Relaxed crystal structures

CaP2O4F4 (C2/c), relaxed in r2SCAN+rVV10:
{"group": "C2/c", "cell": {"a": 17.108, "b": 5.751, "c": 5.747, "beta": 97.1}, "sites": [["Ca", "4e", 0, 0.2502, 0.25], ["F", "8f", 0.182, 0.3864, 0.6768], ["F", "8f", 0.1809, 0.1083, 0.9562], ["P", "8f", 0.1197, 0.2494, 0.7937], ["O", "8f", 0.0718, 0.0957, 0.6217], ["O", "8f", 0.0728, 0.4056, 0.9313]]}

MgP2O4F4 (C2/c), relaxed in r2SCAN+rVV10:
{"group": "C2/c", "cell": {"a": 16.108, "b": 5.262, "c": 6.416, "beta": 104.99}, "sites": [["Mg", "4e", 0, 0.1521, 0.25], ["F", "8f", 0.163, 0.2046, 0.9529], ["F", "8f", 0.2033, 0.3344, 0.6465], ["P", "8f", 0.1223, 0.3248, 0.731], ["O", "8f", 0.0599, 0.1333, 0.6062], ["O", "8f", 0.0904, 0.5832, 0.7544]]}

CaP2O4F4 (C2/c), relaxed in r2SCAN+rVV10:
{"group": "C2/c", "cell": {"a": 6.931, "b": 6.319, "c": 11.299, "beta": 105.09}, "sites": [["Ca", "4e", 0, 0.6455, 0.25], ["P", "4e", 0, 0.1618, 0.25], ["P", "4a", 0, 0, 0], ["O", "8f", 0.0437, -0.0048, 0.3588], ["O", "8f", 0.8216, 0.2945, 0.252], ["F", "8f", 0.7669, 0.0588, 0.4427], ["F", "8f", 0.948, 0.7519, 0.4837]]}

SrP2O4F4 (C2/c), relaxed in r2SCAN+rVV10:
{"group": "C2/c", "cell": {"a": 7.166, "b": 6.629, "c": 11.252, "beta": 103.3}, "sites": [["Sr", "4e", 0, 0.6379, 0.25], ["P", "4e", 0, 0.1597, 0.25], ["P", "4a", 0, 0, 0], ["O", "8f", 0.0385, -0.0008, 0.3576], ["O", "8f", 0.8263, 0.2846, 0.2512], ["F", "8f", 0.7746, 0.0508, 0.4485], ["F", "8f", 0.9547, 0.7609, 0.4841]]}

SrP2O4F4 (C2/c), relaxed in r2SCAN:
{"group": "C2/c", "cell": {"a": 7.218, "b": 6.683, "c": 11.295, "beta": 103.13}, "sites": [["Sr", "4e", 0, 0.6359, 0.25], ["P", "4e", 0, 0.1567, 0.25], ["P", "4a", 0, 0, 0], ["O", "8f", 0.0364, -0.0026, 0.3573], ["O", "8f", 0.827, 0.2805, 0.2502], ["F", "8f", 0.776, 0.0488, 0.4495], ["F", "8f", 0.9564, 0.7627, 0.4856]]}

SrP2O4F4 (C2/c), relaxed in r2SCAN+rVV10:
{"group": "C2/c", "cell": {"a": 15.018, "b": 6.141, "c": 7.167, "beta": 103.19}, "sites": [["Sr", "4e", 0, 0.1638, 0.25], ["F", "8f", 0.1572, 0.1863, 0.9318], ["F", "8f", 0.2238, 0.3055, 0.6799], ["P", "8f", 0.131, 0.3122, 0.7376], ["O", "8f", 0.0649, 0.1674, 0.6062], ["O", "8f", 0.1072, 0.5383, 0.7733]]}

SrP2O4F4 (P4/nbm), relaxed in r2SCAN+rVV10:
{"group": "P4/nbm", "origin": 2, "cell": {"a": 6.008, "c": 8.623}, "sites": [["Sr", "2a", 0.25, 0.25, 0], ["P", "4h", 0.75, 0.25, 0.2404], ["O", "8m", 0.3991, 0.6009, 0.8509], ["F", "8m", 0.3854, 0.6146, 0.3599]]}
